Relaxed point defects in BiPm3O6 (Ia-3)

Each is one defect in a periodic cell, named by the atoms that it adds and removes. Nearby atoms may have rearranged, and its site needn't be the most stable one. Unless it was free, the lattice is the bulk crystal's, which may come from another functional.

Bi in place of one O atom (Bi9O47Pm24, charge +5), loosely relaxed in r2SCAN:
80
Lattice="0 0 -11.0492 0 11.0492 0 11.0492 0 0" pbc="T T T"
Pm 2.75 10.687 -11.043
Pm 5.496 2.893 -10.772
Pm 10.983 8.347 -10.721
O 4.093 9.013 -9.911
O 7.04 4.305 -9.845
O 1.672 6.961 -9.752
O 3.974 1.306 -9.686
O 9.778 1.682 -9.688
O 1.184 3.852 -9.633
O 6.727 7.458 -9.581
O 9.174 9.625 -9.588
O 9.789 6.674 -9.542
O 1.199 9.95 -9.494
O 4.108 4.391 -9.373
O 6.658 0.863 -9.218
Pm 6.105 9.592 -9.018
Pm 10.7 0.09 -8.262
Pm 0.263 5.596 -8.269
Pm 5.815 5.623 -8.252
Bi 2.603 8.368 -8.324
Bi 8.347 2.856 -8.18
Bi 2.538 3.037 -8.233
Bi 8.735 8.116 -7.96
Bi 5.048 1.199 -7.873
O 1.361 1.312 -7.173
O 9.628 4.347 -7.173
O 4.117 6.967 -7.242
O 4.498 10.308 -7.234
O 7.203 9.556 -7.101
O 6.591 3.794 -6.847
O 1.06 7.147 -6.834
O 9.366 1.441 -6.695
O 1.57 4.26 -6.725
O 10.03 9.543 -6.746
O 6.964 6.744 -6.521
Pm 11.015 2.8 -5.776
Pm 5.565 8.336 -5.793
Pm 2.636 0.29 -5.48
Pm 2.75 5.953 -5.541
Pm 8.224 5.192 -5.434
Pm 8.347 10.748 -5.417
Pm 11.04 8.264 -5.103
Pm 5.608 2.854 -4.99
O 3.856 4.234 -4.375
O 1.663 9.717 -4.377
O 9.318 6.877 -4.271
O 4.248 1.133 -4.166
O 7.238 1.375 -4.221
O 1.213 1.604 -4.211
O 4.287 7.235 -4.214
O 6.722 9.493 -4.166
O 9.834 3.898 -4.143
O 1.311 6.695 -3.88
O 6.841 4.292 -3.788
O 9.728 9.838 -3.802
Pm 5.102 5.522 -2.819
Bi 2.701 8.274 -2.767
Pm 5.849 0.027 -2.74
Bi 2.693 2.789 -2.718
Bi 8.314 2.776 -2.684
Pm 10.697 5.53 -2.724
Bi 8.315 8.281 -2.747
Pm 0.342 11.048 -2.72
O 6.806 6.663 -1.68
O 4.156 9.835 -1.709
O 9.747 1.171 -1.575
O 1.336 4.272 -1.64
O 9.827 7.229 -1.356
O 4.268 3.892 -1.312
O 3.749 6.773 -1.323
O 1.188 9.436 -1.31
O 1.699 1.363 -1.181
O 6.747 1.671 -1.218
O 9.437 4.234 -1.115
O 7.03 9.773 -1.013
Pm 5.409 8.16 -0.618
Pm 11.017 2.742 -0.32
Pm 8.289 0.361 -0.003
Pm 2.727 5.239 -0.007
Pm 8.256 5.889 -0.014

Bi in place of one O atom (Bi9O47Pm24, charge -1), loosely relaxed in r2SCAN:
80
Lattice="0 0 -11.0492 0 11.0492 0 11.0492 0 0" pbc="T T T"
Pm 8.312 5.843 -10.987
Pm 5.529 2.842 -10.664
Pm 11.033 8.262 -10.681
O 3.977 1.162 -10.18
O 4.595 4.949 -9.978
O 9.391 9.694 -9.857
O 1.666 6.89 -9.779
O 4.288 9.294 -9.75
O 9.788 1.69 -9.676
O 1.218 3.953 -9.744
O 7.32 4.161 -9.733
O 6.806 7.232 -9.666
O 6.86 1.076 -9.515
O 9.759 6.698 -9.383
O 1.288 9.823 -9.405
Bi 2.13 2.004 -8.935
Pm 5.261 10.917 -8.467
Pm 10.611 11 -8.273
Bi 8.202 2.71 -8.191
Pm 0.346 5.472 -8.213
Pm 5.879 5.54 -8.249
Bi 8.304 8.235 -8.247
Bi 2.709 8.276 -8.248
Bi 4.315 2.836 -7.464
O 9.63 4.265 -7.221
O 4.202 6.782 -7.172
O 6.885 9.84 -7.205
O 1.215 1.046 -7.057
O 1.211 7.169 -6.834
O 9.873 9.382 -6.787
O 9.379 1.252 -6.677
O 7.202 6.892 -6.663
O 3.965 9.87 -6.729
O 6.784 3.904 -6.614
O 1.356 4.292 -6.512
Pm 5.512 8.323 -5.871
Pm 10.999 2.723 -5.804
Pm 2.806 5.73 -5.569
Pm 2.745 0.357 -5.479
Pm 8.32 5.195 -5.49
Pm 8.292 10.662 -5.49
Pm 0.036 8.267 -5.167
Pm 5.662 2.85 -4.823
O 1.634 9.75 -4.385
O 9.449 6.861 -4.29
O 7.283 1.301 -4.216
O 1.149 1.583 -4.179
O 9.862 3.905 -4.166
O 3.884 4.227 -4.151
O 4.38 7.15 -4.208
O 6.707 9.401 -4.179
O 4.277 1.159 -3.927
O 1.39 6.69 -3.873
O 9.7 9.797 -3.812
O 6.916 4.417 -3.732
Bi 2.809 8.256 -2.856
Pm 10.74 5.516 -2.759
Pm 0.338 11.016 -2.762
Bi 2.751 2.768 -2.692
Bi 8.35 2.754 -2.672
Pm 5.159 5.552 -2.689
Bi 8.301 8.244 -2.747
Pm 5.898 11.026 -2.715
O 1.333 4.258 -1.679
O 4.242 9.795 -1.674
O 9.744 1.2 -1.638
O 6.846 6.682 -1.553
O 4.271 3.793 -1.371
O 1.17 9.304 -1.381
O 6.757 1.702 -1.321
O 3.804 6.909 -1.284
O 9.844 7.153 -1.318
O 1.61 1.256 -1.194
O 9.457 4.202 -1.155
O 7.173 9.689 -1.168
Pm 11.043 2.726 -0.332
Pm 5.536 8.22 -0.328
Pm 2.734 10.559 -0.096
Pm 8.296 0.324 -0.004
Pm 2.764 5.279 -0.014

Bi in place of one O atom (Bi9O47Pm24, charge -3), loosely relaxed in r2SCAN:
80
Lattice="0 0 -11.0492 0 11.0492 0 11.0492 0 0" pbc="T T T"
Pm 8.29 0.359 -11.046
Pm 2.734 5.281 -11.037
Pm 8.351 5.841 -10.994
Pm 5.547 2.893 -10.721
Pm 11.037 8.266 -10.693
O 4.276 1.078 -10.583
O 0.873 4.354 -9.996
O 4.652 5.069 -10.042
O 9.366 9.706 -9.897
O 4.28 9.245 -9.755
O 9.772 1.69 -9.659
O 7.359 4.196 -9.717
O 1.754 6.996 -9.746
O 6.824 7.242 -9.695
O 6.903 1.136 -9.479
O 9.748 6.757 -9.379
O 1.163 9.768 -9.425
Bi 2.368 1.508 -8.848
Pm 5.214 10.969 -8.532
Pm 5.888 5.586 -8.261
Bi 8.279 8.278 -8.272
Pm 10.562 11.007 -8.273
Bi 8.168 2.726 -8.181
Pm 0.314 5.503 -8.214
Bi 2.669 8.363 -8.239
Bi 4.349 2.953 -7.551
O 9.627 4.286 -7.209
O 4.206 6.829 -7.188
O 6.877 9.875 -7.22
O 1.102 0.983 -6.974
O 1.221 7.229 -6.825
O 9.844 9.38 -6.783
O 9.341 1.271 -6.657
O 7.231 6.925 -6.685
O 6.788 3.987 -6.614
O 4.068 9.906 -6.633
O 1.346 4.366 -6.484
Pm 11.031 2.749 -5.854
Pm 5.525 8.344 -5.872
Pm 2.811 5.771 -5.583
Pm 2.771 0.37 -5.526
Pm 8.328 5.213 -5.49
Pm 8.266 10.675 -5.495
Pm 0.04 8.293 -5.162
Pm 5.689 2.844 -4.848
O 1.62 9.79 -4.42
O 9.425 6.904 -4.267
O 7.255 1.278 -4.22
O 1.184 1.654 -4.165
O 9.902 3.947 -4.205
O 3.892 4.222 -4.177
O 4.401 7.148 -4.218
O 6.718 9.399 -4.141
O 4.306 1.15 -3.947
O 1.374 6.702 -3.891
O 9.699 9.824 -3.81
O 6.935 4.417 -3.731
Bi 2.826 8.269 -2.875
Pm 0.364 0.004 -2.776
Pm 10.762 5.496 -2.768
Pm 5.888 0.002 -2.674
Bi 2.775 2.744 -2.681
Bi 8.425 2.74 -2.679
Pm 5.159 5.547 -2.704
Bi 8.319 8.265 -2.736
O 1.373 4.23 -1.758
O 4.235 9.745 -1.711
O 9.758 1.184 -1.632
O 6.861 6.675 -1.561
O 4.29 3.845 -1.382
O 1.181 9.3 -1.417
O 6.826 1.769 -1.348
O 3.762 6.909 -1.322
O 9.862 7.121 -1.331
O 1.613 1.229 -1.194
O 9.449 4.165 -1.179
O 7.129 9.716 -1.125
Pm 5.524 8.189 -0.335
Pm 0.066 2.73 -0.229
Pm 2.76 10.539 -0.09

Bi in place of one O atom (Bi9O47Pm24, charge +2, atomic moments summing to 0.8 μB), loosely relaxed in r2SCAN:
80
Lattice="0 0 -11.0492 0 11.0492 0 11.0492 0 0" pbc="T T T"
Pm 2.76 5.231 -11.037
Pm 2.773 10.703 -11.044
Pm 5.589 2.747 -10.784
Pm 0.021 8.293 -10.74
O 7.154 4.213 -9.863
O 1.043 4.098 -9.795
O 1.706 6.941 -9.755
O 4.236 9.183 -9.782
O 9.434 9.699 -9.85
O 4.043 1.221 -9.685
O 9.849 1.735 -9.668
O 6.772 7.293 -9.722
O 6.986 0.991 -9.582
O 4.175 4.368 -9.455
O 9.752 6.712 -9.505
O 1.299 9.902 -9.459
Pm 5.417 10.633 -8.558
Bi 8.331 2.636 -8.353
Bi 2.241 2.69 -8.422
Pm 5.84 5.684 -8.35
Pm 0.23 5.583 -8.258
Bi 8.384 8.234 -8.254
Bi 2.653 8.313 -8.255
Pm 10.693 11.001 -8.287
Bi 5.058 2.531 -7.676
O 9.601 4.29 -7.191
O 4.146 6.818 -7.231
O 7.003 9.75 -7.202
O 1.296 1.133 -7.072
O 9.387 1.321 -6.756
O 1.544 4.111 -6.824
O 1.16 7.117 -6.81
O 9.931 9.42 -6.822
O 7.152 6.847 -6.738
O 4.105 9.965 -6.748
O 6.331 4.064 -6.606
Pm 5.532 8.317 -5.866
Pm 10.968 2.747 -5.815
Pm 2.775 5.828 -5.561
Pm 2.755 0.305 -5.471
Pm 8.24 5.202 -5.505
Pm 8.316 10.694 -5.507
Pm 0.015 8.282 -5.156
Pm 5.597 2.858 -4.724
O 9.405 6.838 -4.374
O 1.679 9.742 -4.356
O 7.262 1.326 -4.278
O 4.31 7.165 -4.253
O 1.188 1.663 -4.163
O 9.849 3.921 -4.206
O 3.803 4.229 -4.215
O 6.737 9.409 -4.229
O 4.229 1.169 -3.941
O 1.365 6.717 -3.894
O 9.741 9.844 -3.834
O 6.896 4.392 -3.721
Pm 10.725 5.546 -2.788
Bi 2.773 8.294 -2.78
Bi 8.301 8.261 -2.796
Pm 5.895 11.009 -2.783
Pm 0.377 0.004 -2.745
Bi 2.72 2.78 -2.695
Bi 8.37 2.757 -2.715
Pm 5.127 5.589 -2.722
O 9.796 1.231 -1.656
O 1.349 4.315 -1.673
O 4.218 9.865 -1.65
O 6.835 6.724 -1.641
O 6.762 1.639 -1.39
O 9.857 7.201 -1.378
O 4.32 3.89 -1.308
O 1.244 9.403 -1.344
O 9.43 4.225 -1.211
O 3.835 6.874 -1.221
O 7.197 9.696 -1.243
O 1.658 1.343 -1.113
Pm 11.036 2.807 -0.363
Pm 5.535 8.267 -0.423
Pm 8.368 0.256 -0.106
Pm 8.287 5.87 -0.029

Bi in place of one O atom (Bi9O47Pm24, charge +4, atomic moments summing to 0.8 μB), loosely relaxed in r2SCAN:
80
Lattice="0 0 -11.0492 0 11.0492 0 11.0492 0 0" pbc="T T T"
Pm 2.742 5.212 -11.034
Pm 2.754 10.685 -11.017
Pm 5.535 2.811 -10.704
Pm 10.994 8.334 -10.713
O 7.033 4.325 -9.855
O 4.106 9.027 -9.883
O 1.682 6.962 -9.753
O 9.821 1.684 -9.707
O 1.142 3.932 -9.702
O 4.061 1.185 -9.559
O 6.732 7.559 -9.554
O 9.186 9.631 -9.63
O 9.784 6.663 -9.542
O 1.2 9.937 -9.483
O 6.786 0.996 -9.408
O 4.106 4.327 -9.346
Pm 6.086 9.771 -9.053
Pm 10.68 0.066 -8.262
Bi 2.509 2.924 -8.302
Pm 0.273 5.574 -8.271
Bi 2.609 8.36 -8.306
Bi 8.339 2.825 -8.215
Pm 5.8 5.61 -8.248
Bi 8.655 8.099 -8.022
Bi 5.076 1.172 -7.669
O 9.638 4.343 -7.177
O 4.101 6.924 -7.231
O 1.303 1.244 -7.123
O 7.155 9.592 -7.139
O 4.366 10.26 -7.075
O 6.588 3.807 -6.857
O 1.602 4.211 -6.752
O 1.071 7.131 -6.82
O 9.991 9.524 -6.753
O 9.345 1.43 -6.712
O 6.967 6.756 -6.551
Pm 11.016 2.787 -5.792
Pm 5.536 8.347 -5.82
Pm 2.639 0.293 -5.476
Pm 8.233 5.196 -5.457
Pm 2.74 5.922 -5.541
Pm 8.331 10.743 -5.443
Pm 11.034 8.274 -5.119
Pm 5.591 2.874 -4.985
O 1.66 9.708 -4.359
O 3.839 4.234 -4.322
O 9.323 6.883 -4.285
O 7.235 1.383 -4.239
O 1.198 1.617 -4.187
O 9.848 3.926 -4.167
O 4.288 7.223 -4.213
O 6.709 9.494 -4.187
O 4.25 1.152 -4.129
O 1.313 6.705 -3.88
O 6.837 4.327 -3.809
O 9.72 9.849 -3.799
Pm 5.846 0.031 -2.751
Pm 5.102 5.517 -2.787
Bi 2.708 8.268 -2.767
Bi 8.306 8.288 -2.761
Pm 0.355 0.004 -2.72
Bi 2.719 2.786 -2.699
Bi 8.309 2.775 -2.703
Pm 10.701 5.537 -2.737
O 1.352 4.289 -1.663
O 6.805 6.671 -1.659
O 4.164 9.842 -1.687
O 9.758 1.214 -1.634
O 9.821 7.242 -1.365
O 6.758 1.691 -1.277
O 4.281 3.857 -1.281
O 3.764 6.776 -1.296
O 1.199 9.435 -1.296
O 1.701 1.359 -1.137
O 9.431 4.253 -1.134
O 7.042 9.774 -1.042
Pm 5.422 8.17 -0.585
Pm 11.023 2.772 -0.338
Pm 8.325 0.366 -0.036
Pm 8.266 5.882 -0.027

Bi in place of one O atom (Bi9O47Pm24, charge -2, atomic moments summing to 0.7 μB), loosely relaxed in r2SCAN:
80
Lattice="0 0 -11.0492 0 11.0492 0 11.0492 0 0" pbc="T T T"
Pm 8.333 5.854 -11.001
Pm 5.559 2.886 -10.707
Pm 11.036 8.266 -10.693
O 4.148 1.152 -10.419
O 4.602 4.982 -9.98
O 1.043 4.158 -9.885
O 9.387 9.704 -9.884
O 1.711 6.949 -9.778
O 4.282 9.296 -9.765
O 9.791 1.687 -9.677
O 7.358 4.193 -9.728
O 6.808 7.241 -9.689
O 6.905 1.103 -9.506
O 9.754 6.731 -9.391
O 1.236 9.779 -9.41
Bi 2.284 1.745 -8.887
Pm 5.246 10.956 -8.505
Pm 5.89 5.564 -8.26
Bi 2.69 8.304 -8.254
Bi 8.296 8.262 -8.263
Pm 10.599 11.008 -8.282
Bi 8.194 2.717 -8.195
Pm 0.337 5.479 -8.234
Bi 4.378 2.839 -7.478
O 9.635 4.283 -7.212
O 4.215 6.794 -7.173
O 6.881 9.861 -7.225
O 1.152 1.034 -7.008
O 1.22 7.209 -6.836
O 9.857 9.387 -6.797
O 9.361 1.264 -6.678
O 7.22 6.919 -6.679
O 4.014 9.893 -6.698
O 6.787 3.952 -6.615
O 1.356 4.334 -6.5
Pm 5.516 8.342 -5.883
Pm 11.013 2.746 -5.833
Pm 2.805 5.756 -5.578
Pm 2.766 0.375 -5.509
Pm 8.33 5.218 -5.498
Pm 8.278 10.676 -5.503
Pm 0.041 8.293 -5.174
Pm 5.678 2.859 -4.818
O 1.634 9.784 -4.408
O 9.437 6.896 -4.285
O 7.275 1.296 -4.222
O 1.18 1.635 -4.171
O 9.881 3.936 -4.19
O 3.884 4.233 -4.167
O 4.381 7.173 -4.215
O 6.714 9.403 -4.167
O 4.296 1.16 -3.948
O 1.377 6.708 -3.898
O 9.703 9.823 -3.825
O 6.929 4.442 -3.74
Bi 2.813 8.274 -2.859
Pm 0.35 0 -2.774
Pm 10.756 5.518 -2.773
Bi 8.314 8.266 -2.753
Bi 2.768 2.761 -2.688
Bi 8.387 2.759 -2.681
Pm 5.159 5.567 -2.704
Pm 5.896 11.045 -2.706
O 9.748 1.204 -1.655
O 1.357 4.252 -1.745
O 4.23 9.785 -1.702
O 6.853 6.697 -1.565
O 4.295 3.843 -1.384
O 1.167 9.322 -1.398
O 6.794 1.735 -1.345
O 3.79 6.921 -1.3
O 9.857 7.145 -1.332
O 1.604 1.256 -1.189
O 9.455 4.197 -1.176
O 7.147 9.713 -1.153
Pm 0.031 2.755 -0.285
Pm 5.527 8.223 -0.336
Pm 2.738 10.567 -0.091
Pm 8.309 0.344 -0.015
Pm 2.744 5.272 -0.001
